Relaxed surfaces of ZrMgGd2O6 (Ibca)

Miller indices refer to the conventional cell with roughly a = 10.3 Å, b = 10.3 Å, c = 10.3 Å. A slab's termination, or an adsorbate's site, needn't be the most stable one. Unless it was free, the lattice is the bulk crystal's, which may come from another functional.

A (111) slab (32 Gd, 16 Mg, 96 O and 16 Zr atoms), relaxed in r2SCAN:
160
Lattice="14.5913 0 0 7.3004 12.7055 0 0 0 26.5474" pbc="T T F"
O 14.556 1.969 7.731
O 20.175 11.884 7.87
O 8.952 11.919 7.951
O 7.038 2.062 8.081
O 11.084 2.259 8.081
O 3.202 4.67 8.083
O 18.384 8.387 8.165
O 9.321 5.331 8.301
O 7.065 8.499 8.334
Gd 9.128 3.021 8.444
O 12.613 5.294 8.435
O 5.717 5.744 8.376
Gd 5.266 3.431 8.486
O 14.862 10.832 8.513
O 12.555 12.242 8.548
Zr 14.529 0.095 8.64
Gd 1.79 2.921 8.56
Zr 3.884 6.43 8.702
Mg 7.564 6.618 8.741
Mg 11.291 0.284 8.772
O 3.748 1.968 8.834
Gd 12.947 3.108 8.827
Gd 8.757 9.842 8.752
Zr 7.156 0.131 8.865
Gd 20.007 9.894 8.861
Zr 10.963 6.296 9.038
Gd 16.567 9.481 8.969
Gd 12.733 10.066 9.036
Mg 3.33 0.005 9.088
O 15.974 7.291 9.231
O 9.161 0.79 9.314
Mg 14.226 6.225 9.274
O 12.575 7.806 9.269
O 9.566 7.79 9.485
O 18.083 11.149 9.688
O 12.902 1.026 9.819
O 15.029 4.207 9.81
O 10.664 10.498 9.806
O 1.386 1.09 9.907
O 7.23 10.892 9.963
O 8.897 3.457 10.63
O 5.636 3.531 10.68
O 7.291 6.214 10.725
O 3.871 6.308 10.738
O 6.984 0.083 10.887
O 11.041 6.01 11.029
O 19.395 9.209 11.087
O 16.338 9.511 11.18
O 13.015 10.037 11.237
O 3.942 0.005 11.294
O 12.664 3.667 11.267
O 14.272 6.342 11.372
Gd 8.913 1.279 11.505
Gd 16.395 7.18 11.469
Gd 9.127 7.266 11.628
Gd 12.57 7.785 11.605
Zr 7.322 4.366 11.703
Zr 18.187 10.712 11.722
Zr 14.583 4.287 11.824
Zr 10.894 10.767 11.826
Mg 14.849 10.85 11.832
Gd 5.422 1.54 11.875
Gd 12.779 1.458 11.941
Mg 3.979 4.52 11.863
Gd 5.679 7.382 11.924
Gd 2.047 1.099 11.973
Mg 10.748 4.168 12.019
Mg 7.11 10.635 11.976
O 19.858 11.864 12.21
O 8.993 11.495 12.253
O 14.82 2.314 12.429
O 16.585 5.071 12.41
O 10.666 8.714 12.445
O 16.573 11.948 12.432
O 7.525 8.57 12.533
O 10.676 2.082 12.614
O 7.35 2.49 12.744
O 3.633 2.704 12.662
O 8.897 5.247 12.743
O 5.655 5.23 12.844
O 16.218 7.751 13.703
O 12.976 7.734 13.804
O 14.522 10.491 13.803
O 18.239 10.277 13.886
O 11.196 10.899 13.933
O 14.348 4.411 14.014
O 5.3 1.033 14.116
O 11.207 4.267 14.103
O 5.288 7.91 14.138
O 7.052 10.666 14.118
O 2.015 1.117 14.337
O 12.88 1.486 14.294
Mg 11.125 8.813 14.528
Mg 14.762 2.346 14.571
Gd 16.193 5.599 14.624
Gd 9.093 11.523 14.607
Gd 19.826 11.882 14.574
Mg 7.023 2.131 14.715
Zr 10.978 2.213 14.721
Mg 17.894 8.461 14.685
Zr 7.29 8.694 14.724
Gd 16.451 11.441 14.673
Zr 3.685 2.269 14.825
Zr 14.55 8.615 14.845
Gd 9.302 5.196 14.942
Gd 12.745 5.715 14.919
Gd 12.959 11.702 15.043
Gd 5.478 5.801 15.079
O 7.6 6.639 15.176
O 10.63 0.27 15.254
O 8.858 2.944 15.311
O 9.209 9.314 15.281
O 5.535 3.47 15.367
O 2.477 3.772 15.461
O 10.831 6.97 15.518
O 7.588 0.193 15.661
O 18.002 6.673 15.81
O 14.581 6.767 15.822
O 12.976 9.524 15.917
O 16.236 9.45 15.867
O 14.643 2.089 16.584
O 20.487 11.891 16.641
O 11.209 2.483 16.741
O 6.844 8.774 16.738
O 8.97 11.955 16.729
O 3.79 1.832 16.86
O 12.306 5.191 17.062
O 12.711 12.191 17.234
O 9.297 5.175 17.278
O 5.898 5.69 17.316
Mg 7.646 6.756 17.273
Mg 11.242 0.27 17.459
Gd 9.139 2.915 17.512
Zr 10.91 6.685 17.509
Gd 5.305 3.5 17.579
Zr 7.416 0.145 17.682
Gd 1.865 3.087 17.686
Gd 8.926 9.873 17.721
O 18.124 11.013 17.714
Gd 13.116 3.139 17.795
Mg 14.308 6.363 17.806
Zr 17.989 6.551 17.846
Mg 10.582 12.697 17.776
Zr 14.635 0.18 17.907
O 9.318 0.739 18
O 7.01 2.149 18.034
Gd 20.082 10.06 17.988
O 9.26 7.687 18.112
Gd 16.607 9.55 18.062
Gd 12.745 9.96 18.104
O 14.807 4.482 18.214
O 16.155 7.237 18.172
O 12.551 7.65 18.246
O 3.488 4.594 18.382
O 18.67 8.311 18.465
O 10.788 10.722 18.467
O 14.835 10.919 18.466
O 12.92 1.062 18.596
O 1.698 1.097 18.677
O 7.316 11.012 18.817

A (110) slab (16 Gd, 8 Mg, 48 O and 8 Zr atoms), relaxed in r2SCAN with the first 33 atoms held:
80
Lattice="8.9597 0 0 -2.9215 8.4701 0 0 0 28.6996" pbc="T T F"
O -0.363 2.374 11.599
Zr -1.453 4.229 11.648
Zr 1.566 8.464 11.648
O 6.417 6.085 11.697
Mg 1.723 1.965 11.9
O 3.983 2.01 11.913
O 6.587 0.097 11.957
O 6.51 3.285 13.229
Gd -1.235 7.268 13.235
O -0.444 5.109 13.297
O 4.067 5.603 13.331
Gd 7.71 1.37 13.471
Gd 1.769 5.605 13.471
O 2.022 3.351 13.646
O 1.017 7.777 13.612
O 0.952 0.86 13.714
Gd 4.32 3.307 13.708
Mg 7.303 4.375 15.043
O 6.608 6.525 15.03
O 3.951 8.364 14.986
O 3.629 1.685 15.246
Zr 1.519 2.111 15.295
O -0.59 2.536 15.344
Zr 4.538 6.346 15.295
Mg 1.774 8.316 15.548
O 5.126 4.328 15.605
O 2.469 6.166 15.56
O 1.017 0.87 16.945
Gd 7.678 0.914 16.883
O 2.087 3.361 16.877
O -0.9 4.914 16.979
Gd 4.288 2.851 17.119
Gd -1.652 7.086 17.119
O 0.897 4.041 7.715
O 3.6 2.224 7.814
O 6.369 5.547 8.009
O 2.592 6.925 7.957
Mg 4.116 0.221 8.058
O 2.129 0.071 8.25
Zr 1.531 2.174 8.192
O -0.516 1.924 8.318
Zr 4.542 6.309 8.289
Mg -1.132 3.998 8.42
Gd 1.68 5.274 9.368
O 5.156 7.583 9.625
O 5.049 0.689 9.734
O 3.963 5.139 9.746
Gd -1.587 7.085 9.673
Gd 4.312 2.874 9.8
Gd 7.31 1.212 10.026
O 1.992 2.917 10.017
O 6.508 3.337 10.03
O -0.445 5.172 10.016
O 2.038 6.442 11.348
O -0.554 8.35 11.289
Mg 4.332 6.525 11.513
O 5.002 7.099 17.244
O 5.464 0.92 17.339
O 0.566 7.558 17.277
Gd 1.342 5.416 17.37
O 7.96 2.248 18.63
Mg 1.343 2.182 18.665
O 5.273 4.244 18.749
Zr 4.422 0.026 19.007
O 3.379 1.854 18.996
Zr 7.476 4.239 18.994
O 2.661 6.48 18.995
Mg 4.742 6.328 19.09
O -1.905 6.277 19.203
O 0.627 4.333 19.36
O 5.552 0.956 20.394
O 0.963 1.119 20.352
O 0.5 7.455 20.52
Gd 7.707 1.338 20.636
Gd 4.676 3.08 20.564
O 5.071 7.576 20.64
Gd 1.773 5.571 20.761
O 6.952 3.531 20.852
Gd -1.712 7.591 20.909
O 3.331 4.393 21.529

A (110) slab (24 Gd, 12 Mg, 72 O and 12 Zr atoms), relaxed in r2SCAN with the first 53 atoms held:
120
Lattice="8.9597 0 0 -2.9215 8.4701 0 0 0 35.9952" pbc="T T F"
Gd 7.71 1.37 13.471
Gd 1.769 5.605 13.471
O 2.022 3.351 13.646
O 1.017 7.777 13.612
O 0.952 0.86 13.714
Gd 4.32 3.307 13.708
Mg 7.303 4.375 15.043
O 6.608 6.525 15.03
O 3.951 8.364 14.986
O 3.629 1.685 15.246
Zr 1.519 2.111 15.295
O -0.59 2.536 15.344
Zr 4.538 6.346 15.295
Mg 1.774 8.316 15.548
O 5.126 4.328 15.605
O 2.469 6.166 15.56
O 1.017 0.87 16.945
Gd 7.678 0.914 16.883
O 2.087 3.361 16.877
O -0.9 4.914 16.979
Gd 4.288 2.851 17.119
Gd -1.652 7.086 17.119
O 5.01 7.089 17.26
O 0.561 7.582 17.294
O 5.489 0.936 17.362
Gd 1.352 5.423 17.356
O 5.412 4.124 18.633
O 8.016 2.211 18.678
Mg 1.315 2.256 18.69
Zr -1.449 4.227 18.943
O 2.66 6.606 18.894
Zr 1.57 8.462 18.943
O 3.402 1.847 18.992
O -1.954 6.242 19.208
Mg 4.747 6.197 19.196
O 0.65 4.329 19.253
Gd 4.71 3.03 20.53
O 0.573 7.517 20.525
O 5.501 0.872 20.593
O 1.052 1.365 20.626
Gd 7.714 1.368 20.767
Gd 1.773 5.603 20.767
O 6.962 3.539 20.908
O 5.045 7.584 20.942
O 3.975 5.092 21.01
Gd -1.616 7.54 21.004
Mg 4.288 0.137 22.338
O 3.593 2.287 22.326
O 0.936 4.126 22.281
O 6.652 5.918 22.542
Zr 1.523 2.108 22.591
Zr 4.542 6.343 22.591
O 2.433 6.768 22.64
O 0.931 4.042 7.715
O 3.639 2.237 7.843
O 6.392 5.531 8.012
O 2.615 6.93 7.969
Mg 4.158 0.232 8.081
O 2.167 0.079 8.236
Zr 1.563 2.18 8.204
O -0.486 1.937 8.344
Zr 4.563 6.301 8.288
Mg -1.107 3.986 8.437
Gd 1.702 5.274 9.373
Gd -1.556 7.079 9.634
O 5.197 7.599 9.58
O 5.083 0.696 9.768
Gd 4.337 2.878 9.829
O 3.987 5.154 9.772
Gd 7.343 1.211 10.049
O 2.014 2.931 10.028
O -0.42 5.165 10.022
O 6.531 3.335 10.062
O -0.514 8.318 11.273
O 2.027 6.436 11.358
Mg 4.35 6.513 11.514
O -0.326 2.384 11.617
Zr -1.431 4.253 11.67
O 6.438 6.091 11.651
Zr 1.579 8.447 11.677
Mg 1.737 2.01 11.935
O 3.956 2.006 11.93
O 6.653 0.028 11.967
O 6.514 3.294 13.233
Gd -1.253 7.274 13.189
O -0.445 5.121 13.333
O 4.073 5.598 13.327
O 2.135 0.076 22.922
O -0.546 1.893 22.88
Mg -1.257 4.083 22.887
Gd 1.717 5.148 24.165
O 4.037 5.103 24.231
O 5.11 7.572 24.228
O 5.055 0.67 24.281
Gd 4.334 2.87 24.383
Gd -1.633 7.091 24.445
O 2 2.871 24.529
O 6.534 3.322 24.571
O -0.476 5.154 24.642
Gd 7.295 1.165 24.689
Mg 4.378 6.406 25.949
O 2.019 6.489 25.917
O 2.254 0.017 26.064
Zr 4.467 0.013 26.29
O -0.341 2.243 26.304
Zr 7.457 4.257 26.328
O 6.416 6.08 26.313
Mg 1.746 2.103 26.372
O 4.047 2.058 26.473
O 6.565 0.113 26.682
O 3.993 5.35 27.633
O -0.371 5.19 27.702
O 6.456 3.217 27.829
O 2.061 3.343 27.934
Gd 1.786 5.581 27.925
Gd -1.252 7.315 27.881
Gd 7.736 1.334 28.076
Gd 4.237 3.352 28.192
O 1.022 7.769 28.151
O 0.312 0.135 28.856
